Relaxed structures: SrMg2Au

Superlattices of SrMg2Au and SrMg2Cu were built with (001) interfaces. Each has n planes of Au and then n of Cu, and n was varied. Each stands free: its atoms and lattice relaxed, so the two kinds of layer share one in-plane lattice. The two pure crystals are given unstrained, in the same structure.

Sr2Mg4CuAu (Amm2), 1 + 1 superlattice, relaxed in PBEsol (GPAW):
{"group": "Amm2", "cell": {"a": 8.263, "b": 4.353, "c": 11.113}, "sites": [["Au", "2a", 0, 0, 0.2295], ["Cu", "2b", 0.5, 0, 0.7707], ["Mg", "4c", 0.1955, 0, 0.661], ["Mg", "4c", 0.3114, 0, 0.3397], ["Sr", "2a", 0, 0, 0.9454], ["Sr", "2b", 0.5, 0, 0.053]]}

Sr2Mg4CuAu (C2/m), 2 + 2 superlattice, relaxed in PBEsol (GPAW):
{"group": "C2/m", "cell": {"a": 11.092, "b": 4.331, "c": 16.617, "beta": 90.01}, "sites": [["Au", "4i", 0.2294, 0, 0.6259], ["Cu", "4i", 0.2294, 0, 0.124], ["Mg", "4i", 0.1589, 0.5, 0.5287], ["Mg", "4i", 0.1602, 0.5, 0.7238], ["Mg", "4i", 0.1609, 0.5, 0.2182], ["Mg", "4i", 0.1622, 0.5, 0.0293], ["Sr", "4i", 0.0533, 0, 0.8767], ["Sr", "4i", 0.0552, 0, 0.3732]]}

SrMg2Cu (Cmcm), relaxed in PBEsol (GPAW):
{"group": "Cmcm", "cell": {"a": 4.299, "b": 11.047, "c": 8.234}, "sites": [["Cu", "4c", 0, 0.23, 0.25], ["Mg", "8f", 0, 0.339, 0.5586], ["Sr", "4c", 0, 0.0531, 0.75]]}
